Relaxed structures from a DFT study of the reaction O-H* + AlMe2(OiPr) → O-AlMe(OiPr)* + CH4 (first ligand exchange) on hydroxylated monoclinic HfO2(001), with 7.6 bridging OH per nm²

They can include metastable forms, forms that only their symmetry keeps from distorting, and reference structures, such as a clean host or a free molecule. Many lattices were held, and may come from another functional. Learned potentials proposed many of the starting structures, and made any amorphous part.

A slab (1 Al, 4 C, 25 H, 32 Hf and 73 O atoms), relaxed in r2SCAN+rVV10 with the first 36 atoms held:
135
Lattice="10.179 0 0 0 10.3684 0 0 0 27.5" pbc="T T F"
H 3.292 1.962 6
H 8.381 1.962 6.001
H 3.289 7.146 6
H 8.379 7.145 6
O 3.831 1.323 6.473
O 8.92 1.323 6.473
O 3.829 6.508 6.472
O 8.919 6.507 6.472
H 0.565 0.193 6.641
H 5.654 0.192 6.641
H 0.564 5.377 6.64
H 5.653 5.374 6.643
O 4.339 3.886 6.775
O 9.429 3.885 6.775
O 4.34 9.069 6.774
O 9.429 9.069 6.774
O 1.188 0.791 7.1
O 6.277 0.791 7.099
O 1.187 5.975 7.099
O 6.276 5.973 7.1
Hf 2.993 4.966 7.691
Hf 8.083 4.966 7.691
Hf 2.994 10.15 7.691
Hf 8.083 10.15 7.691
Hf 5.069 2.405 7.925
Hf 10.159 2.406 7.924
Hf 5.069 7.59 7.924
Hf 10.158 7.59 7.924
O 1.733 3.438 8.218
O 6.823 3.437 8.218
O 1.733 8.621 8.218
O 6.823 8.621 8.218
O 3.591 1.225 9.029
O 8.681 1.225 9.029
O 3.591 6.409 9.028
O 8.681 6.409 9.028
O 4.035 3.886 9.302
O 9.122 3.887 9.303
O 4.03 9.07 9.313
O 9.125 9.073 9.311
O 0.811 1.648 9.839
O 5.904 1.64 9.822
O 0.81 6.836 9.829
O 5.906 6.826 9.823
Hf 2.467 2.773 10.196
Hf 7.551 2.769 10.19
Hf 2.455 7.965 10.204
Hf 7.554 7.955 10.194
Hf 4.695 0.218 10.65
Hf 4.693 5.405 10.647
Hf 9.785 5.403 10.644
Hf 9.799 0.212 10.664
O 1.297 4.265 10.928
O 6.377 4.253 10.939
O 6.387 9.444 10.937
O 1.307 9.452 10.959
O 3.129 1.325 11.597
O 8.22 1.33 11.6
O 3.123 6.518 11.595
O 8.217 6.512 11.588
O 3.616 3.835 11.854
O 8.7 3.844 11.854
O 3.622 9.035 11.89
O 8.71 9.021 11.872
O 5.464 0.912 12.505
O 0.36 6.085 12.515
O 5.444 6.098 12.51
O 0.349 0.887 12.557
Hf 2.055 4.948 12.796
Hf 7.134 4.958 12.798
Hf 7.136 10.126 12.8
Hf 2.079 10.145 12.862
Hf 9.354 2.407 13.245
Hf 4.267 2.376 13.262
Hf 4.267 7.587 13.272
Hf 9.391 7.577 13.263
O 0.839 3.506 13.591
O 5.927 3.527 13.638
O 0.885 8.68 13.621
O 5.96 8.674 13.601
O 7.819 6.451 14.146
O 2.707 1.309 14.167
O 7.772 1.278 14.18
O 2.696 6.467 14.162
O 3.156 3.949 14.395
O 8.238 3.944 14.411
O 8.273 9.121 14.432
O 3.202 9.15 14.506
O 5.008 1.729 15.211
O 10.018 1.796 15.248
O 5.016 6.864 15.203
O 10.096 6.939 15.252
Hf 1.658 2.741 15.489
Hf 6.731 2.774 15.49
Hf 6.721 7.934 15.502
Hf 1.695 7.953 15.536
Hf 8.867 0.205 15.718
Hf 3.733 5.373 15.758
Hf 8.834 5.407 15.764
Hf 3.804 0.225 16.01
O 0.473 4.395 16.315
O 5.563 4.377 16.331
O 5.593 9.426 16.346
O 0.454 9.604 16.268
O 2.185 1.202 16.64
H 1.099 10.3 16.598
H 1.102 5.021 16.736
O 2.396 6.439 16.704
O 7.507 6.502 16.709
O 7.42 1.208 16.765
H 6.182 4.977 16.796
O 2.939 3.761 16.927
O 7.997 3.802 16.942
O 7.964 9.105 17.011
O 2.84 8.985 17.06
H 3.54 3.124 17.33
H 8.57 3.203 17.429
H 3.34 8.321 17.544
H 8.434 8.491 17.584
Al 6.429 10.337 17.686
O 4.776 0.851 17.882
H 2.437 2.181 18.91
H 4.715 3.424 18.913
H 2.425 0.432 19.156
C 4.409 1.29 19.218
H 6.185 2.532 19.325
C 2.912 1.363 19.451
C 5.111 2.604 19.52
C 6.949 9.903 19.544
H 7.98 9.535 19.601
H 4.798 0.53 19.902
H 6.323 9.11 19.974
H 6.89 0.375 20.244
H 2.75 1.52 20.522
H 4.972 2.874 20.571

A slab (1 Al, 4 C, 25 H, 32 Hf and 73 O atoms), relaxed in r2SCAN+rVV10 with the first 36 atoms held:
135
Lattice="10.179 0 0 0 10.3684 0 0 0 27.5" pbc="T T F"
H 3.292 1.962 6
H 8.381 1.962 6.001
H 3.289 7.146 6
H 8.379 7.145 6
O 3.831 1.323 6.473
O 8.92 1.323 6.473
O 3.829 6.508 6.472
O 8.919 6.507 6.472
H 0.565 0.193 6.641
H 5.654 0.192 6.641
H 0.564 5.377 6.64
H 5.653 5.374 6.643
O 4.339 3.886 6.775
O 9.429 3.885 6.775
O 4.34 9.069 6.774
O 9.429 9.069 6.774
O 1.188 0.791 7.1
O 6.277 0.791 7.099
O 1.187 5.975 7.099
O 6.276 5.973 7.1
Hf 2.993 4.966 7.691
Hf 8.083 4.966 7.691
Hf 2.994 10.15 7.691
Hf 8.083 10.15 7.691
Hf 5.069 2.405 7.925
Hf 10.159 2.406 7.924
Hf 5.069 7.59 7.924
Hf 10.158 7.59 7.924
O 1.733 3.438 8.218
O 6.823 3.437 8.218
O 1.733 8.621 8.218
O 6.823 8.621 8.218
O 3.591 1.225 9.029
O 8.681 1.225 9.029
O 3.591 6.409 9.028
O 8.681 6.409 9.028
O 4.033 3.887 9.303
O 9.123 3.886 9.304
O 4.036 9.073 9.31
O 9.12 9.07 9.31
O 0.813 1.643 9.824
O 5.901 1.647 9.839
O 0.814 6.829 9.825
O 5.9 6.835 9.829
Hf 2.462 2.77 10.19
Hf 7.556 2.772 10.197
Hf 2.465 7.955 10.194
Hf 7.546 7.964 10.202
Hf 9.785 0.217 10.648
Hf 4.696 5.402 10.645
Hf 9.782 5.405 10.649
Hf 4.709 0.212 10.664
O 1.291 4.258 10.933
O 6.386 4.262 10.93
O 1.301 9.448 10.931
O 6.394 9.45 10.96
O 3.131 1.33 11.601
O 8.216 1.324 11.603
O 3.129 6.511 11.587
O 8.212 6.519 11.595
O 3.613 3.843 11.855
O 8.705 3.836 11.858
O 3.622 9.019 11.871
O 8.711 9.037 11.881
O 0.373 0.907 12.503
O 0.352 6.092 12.513
O 5.449 6.08 12.517
O 5.437 0.886 12.56
Hf 7.143 4.941 12.799
Hf 2.044 4.957 12.796
Hf 2.05 10.128 12.798
Hf 7.165 10.141 12.859
Hf 4.264 2.409 13.249
Hf 9.358 2.371 13.262
Hf 4.297 7.573 13.263
Hf 9.356 7.593 13.264
O 0.843 3.515 13.62
O 5.935 3.501 13.599
O 0.875 8.672 13.586
O 5.971 8.674 13.618
O 2.724 6.451 14.145
O 2.685 1.278 14.182
O 7.793 1.299 14.185
O 7.786 6.459 14.157
O 3.147 3.944 14.409
O 8.255 3.933 14.411
O 3.184 9.123 14.432
O 8.287 9.141 14.488
O 10.101 1.727 15.19
O 10.094 6.892 15.197
O 4.926 1.8 15.257
O 5.004 6.929 15.255
Hf 6.746 2.732 15.502
Hf 1.634 2.776 15.488
Hf 1.63 7.945 15.497
Hf 6.781 7.952 15.532
Hf 3.771 0.207 15.725
Hf 8.833 5.383 15.736
Hf 3.731 5.403 15.768
Hf 8.883 0.234 15.988
O 0.503 4.422 16.279
O 5.542 4.4 16.332
O 0.502 9.434 16.328
O 5.542 9.603 16.26
H 6.19 5.081 16.629
H 6.187 10.301 16.594
O 7.254 1.193 16.669
H 1.122 5.053 16.71
O 7.485 6.432 16.703
O 2.396 6.5 16.707
O 2.319 1.209 16.77
O 2.902 3.798 16.941
O 8.05 3.765 16.878
O 7.931 8.979 17.039
O 2.874 9.104 17.014
H 3.457 3.198 17.445
H 8.453 8.327 17.514
H 3.342 8.494 17.592
Al 1.315 10.342 17.688
O 9.845 0.816 17.832
H 7.828 3.817 17.811
H 8.358 2.01 18.506
H 0.299 3.261 18.668
C 9.235 1.519 18.932
C 0.005 2.575 19.469
C 1.866 9.848 19.514
H 8.028 10.211 19.511
H 2.958 9.928 19.604
H 1.629 8.792 19.71
H 0.908 2.13 19.894
C 8.731 0.538 19.975
H 1.447 0.05 20.345
H 9.694 3.156 20.257
H 9.544 10.337 20.427
H 8.206 1.076 20.77

A slab (1 Al, 4 C, 25 H, 32 Hf and 73 O atoms), relaxed in r2SCAN+rVV10 with the first 36 atoms held:
135
Lattice="10.179 0 0 0 10.3684 0 0 0 27.5" pbc="T T F"
H 3.292 1.962 6
H 8.381 1.962 6.001
H 3.289 7.146 6
H 8.379 7.145 6
O 3.831 1.323 6.473
O 8.92 1.324 6.473
O 3.829 6.508 6.472
O 8.919 6.507 6.472
H 0.565 0.193 6.641
H 5.654 0.192 6.641
H 0.564 5.377 6.64
H 5.653 5.374 6.643
O 4.339 3.886 6.775
O 9.429 3.885 6.775
O 4.34 9.07 6.774
O 9.429 9.07 6.774
O 1.188 0.791 7.1
O 6.277 0.791 7.099
O 1.187 5.975 7.099
O 6.276 5.973 7.1
Hf 2.993 4.966 7.691
Hf 8.083 4.966 7.691
Hf 2.994 10.15 7.691
Hf 8.083 10.15 7.691
Hf 5.069 2.406 7.925
Hf 10.158 2.406 7.924
Hf 5.069 7.59 7.924
Hf 10.158 7.59 7.924
O 1.733 3.438 8.218
O 6.823 3.437 8.218
O 1.733 8.621 8.218
O 6.823 8.621 8.218
O 3.591 1.225 9.029
O 8.681 1.225 9.029
O 3.592 6.409 9.028
O 8.681 6.409 9.028
O 4.031 3.886 9.311
O 9.125 3.889 9.311
O 4.035 9.07 9.302
O 9.122 9.071 9.303
O 5.905 1.644 9.824
O 0.811 1.651 9.83
O 0.811 6.831 9.838
O 5.904 6.825 9.824
Hf 2.457 2.78 10.202
Hf 7.554 2.771 10.194
Hf 2.467 7.956 10.196
Hf 7.552 7.953 10.191
Hf 4.693 0.219 10.648
Hf 9.785 0.217 10.645
Hf 4.695 5.402 10.649
Hf 9.798 5.396 10.664
O 6.388 4.262 10.935
O 1.296 9.447 10.93
O 6.379 9.438 10.936
O 1.305 4.267 10.958
O 3.123 1.333 11.595
O 8.218 1.327 11.587
O 3.127 6.509 11.601
O 8.22 6.513 11.602
O 3.623 3.849 11.882
O 8.709 3.836 11.871
O 3.617 9.02 11.855
O 8.702 9.026 11.855
O 0.358 0.896 12.518
O 5.444 0.909 12.509
O 5.462 6.094 12.507
O 0.349 6.071 12.558
Hf 7.137 4.943 12.8
Hf 2.053 10.127 12.799
Hf 7.135 10.141 12.797
Hf 2.076 4.957 12.857
Hf 4.266 2.402 13.267
Hf 9.387 2.391 13.261
Hf 4.266 7.56 13.263
Hf 9.357 7.591 13.25
O 0.88 3.494 13.615
O 5.962 3.486 13.592
O 0.842 8.685 13.599
O 5.929 8.709 13.633
O 7.816 1.267 14.146
O 2.695 1.278 14.158
O 2.707 6.481 14.182
O 7.774 6.463 14.185
O 8.272 3.939 14.432
O 3.155 9.127 14.4
O 8.239 9.129 14.412
O 3.2 3.953 14.486
O 5.014 1.683 15.2
O 5.009 6.919 15.201
O 10.089 1.756 15.253
O 10.021 6.979 15.26
Hf 1.69 2.767 15.528
Hf 6.721 2.751 15.499
Hf 1.66 7.926 15.508
Hf 6.731 7.958 15.489
Hf 8.86 5.39 15.727
Hf 3.73 0.195 15.754
Hf 8.831 0.221 15.766
Hf 3.799 5.407 15.975
O 5.594 4.248 16.329
O 0.456 4.424 16.266
O 0.472 9.584 16.318
O 5.562 9.564 16.329
H 1.098 5.108 16.615
O 2.39 1.26 16.699
O 7.496 1.312 16.707
O 2.206 6.401 16.672
H 1.102 10.214 16.733
O 7.407 6.391 16.772
H 6.184 10.181 16.77
O 2.935 8.973 16.936
O 7.996 8.983 16.94
O 2.841 3.8 17.037
O 7.966 3.915 17.011
H 3.539 8.371 17.381
H 8.552 8.387 17.448
H 3.349 3.141 17.518
H 8.432 3.303 17.59
Al 6.403 5.156 17.691
O 4.754 6.008 17.841
H 3.214 7.102 18.61
H 5.345 8.396 18.839
C 4.121 6.616 18.987
C 6.964 4.643 19.509
H 2.953 4.88 19.464
H 8.055 4.737 19.599
C 5.039 7.663 19.593
H 6.745 3.578 19.674
C 3.643 5.56 19.969
H 5.941 7.212 20.01
H 4.472 4.984 20.383
H 6.536 5.179 20.356
H 4.523 8.198 20.395
H 3.109 6.038 20.795

A slab (1 Al, 4 C, 25 H, 32 Hf and 73 O atoms), relaxed in r2SCAN+rVV10 with the first 36 atoms held:
135
Lattice="10.179 0 0 0 10.3684 0 0 0 27.5" pbc="T T F"
H 3.292 1.962 6
H 8.381 1.962 6.001
H 3.289 7.146 6
H 8.379 7.145 6
O 3.831 1.323 6.473
O 8.92 1.324 6.473
O 3.829 6.508 6.472
O 8.919 6.507 6.472
H 0.565 0.193 6.641
H 5.654 0.192 6.641
H 0.564 5.377 6.64
H 5.653 5.374 6.643
O 4.339 3.886 6.775
O 9.429 3.885 6.775
O 4.34 9.07 6.774
O 9.429 9.07 6.774
O 1.188 0.791 7.1
O 6.277 0.791 7.099
O 1.187 5.975 7.099
O 6.276 5.973 7.1
Hf 2.993 4.966 7.691
Hf 8.083 4.966 7.691
Hf 2.994 10.15 7.691
Hf 8.083 10.15 7.691
Hf 5.069 2.406 7.925
Hf 10.158 2.406 7.924
Hf 5.069 7.59 7.924
Hf 10.158 7.59 7.924
O 1.733 3.438 8.218
O 6.823 3.437 8.218
O 1.733 8.621 8.218
O 6.823 8.621 8.218
O 3.591 1.225 9.029
O 8.681 1.225 9.029
O 3.592 6.409 9.028
O 8.681 6.409 9.028
O 4.026 3.885 9.323
O 9.129 3.89 9.304
O 4.036 9.072 9.294
O 9.122 9.069 9.305
O 0.814 1.645 9.831
O 5.905 1.649 9.821
O 0.816 6.827 9.824
O 5.897 6.831 9.836
Hf 2.456 2.777 10.212
Hf 7.555 2.773 10.188
Hf 2.466 7.958 10.188
Hf 7.555 7.951 10.196
Hf 4.697 0.221 10.641
Hf 9.782 0.215 10.649
Hf 4.692 5.4 10.659
Hf 9.799 5.402 10.653
O 6.388 4.266 10.924
O 1.285 9.432 10.943
O 6.391 9.452 10.921
O 1.311 4.273 10.956
O 3.122 1.328 11.606
O 8.216 1.331 11.588
O 3.12 6.517 11.609
O 8.229 6.507 11.595
O 3.62 9.024 11.82
O 3.613 3.844 11.924
O 8.717 3.838 11.854
O 8.705 9.021 11.867
O 0.355 0.906 12.512
O 5.445 0.903 12.506
O 0.38 6.098 12.532
O 5.445 6.081 12.52
Hf 7.134 4.939 12.791
Hf 2.058 10.144 12.793
Hf 7.138 10.131 12.794
Hf 2.07 4.957 12.851
Hf 9.379 2.402 13.245
Hf 4.276 7.6 13.234
Hf 4.273 2.361 13.309
Hf 9.367 7.573 13.275
O 0.896 3.483 13.593
O 5.935 3.494 13.584
O 5.951 8.688 13.588
O 0.825 8.741 13.656
O 7.811 1.271 14.145
O 7.763 6.46 14.146
O 2.653 1.268 14.201
O 2.736 6.471 14.22
O 3.192 9.133 14.328
O 8.249 3.928 14.395
O 8.245 9.125 14.432
O 3.193 3.948 14.583
O 5.018 1.693 15.201
O 10.092 1.741 15.246
O 10.05 6.927 15.231
O 5.01 6.956 15.215
Hf 6.756 2.705 15.465
Hf 1.641 2.752 15.536
Hf 1.672 8.008 15.499
Hf 6.759 7.984 15.526
Hf 8.769 5.41 15.744
Hf 3.68 0.13 15.833
Hf 8.819 0.209 15.78
Hf 3.859 5.467 15.83
O 5.545 4.298 16.242
O 0.389 4.382 16.23
O 5.55 9.589 16.309
H 1.011 5.146 16.365
O 0.365 9.534 16.381
O 7.486 1.299 16.708
O 2.123 6.299 16.709
O 7.486 6.534 16.705
H 6.161 10.216 16.75
O 2.514 1.457 16.772
O 2.789 9.006 16.803
H 6.114 4.747 16.892
H 1.037 9.98 16.928
O 7.928 3.867 16.97
O 7.951 9.064 17.005
O 2.737 3.967 17.293
H 8.455 3.21 17.433
H 8.526 8.396 17.392
H 3.168 3.16 17.618
O 4.224 5.984 18.012
Al 2.521 5.535 18.264
H 6.246 6.016 18.356
C 5.324 5.967 18.945
H 5.369 3.806 19.112
H 5.215 8.103 19.156
H 0.413 5.352 19.651
C 5.305 4.686 19.76
C 5.237 7.218 19.796
C 1.457 5.605 19.872
H 1.461 6.605 20.316
H 4.392 4.618 20.365
H 6.157 4.658 20.445
H 4.328 7.209 20.408
H 6.1 7.289 20.465
H 1.798 4.904 20.639
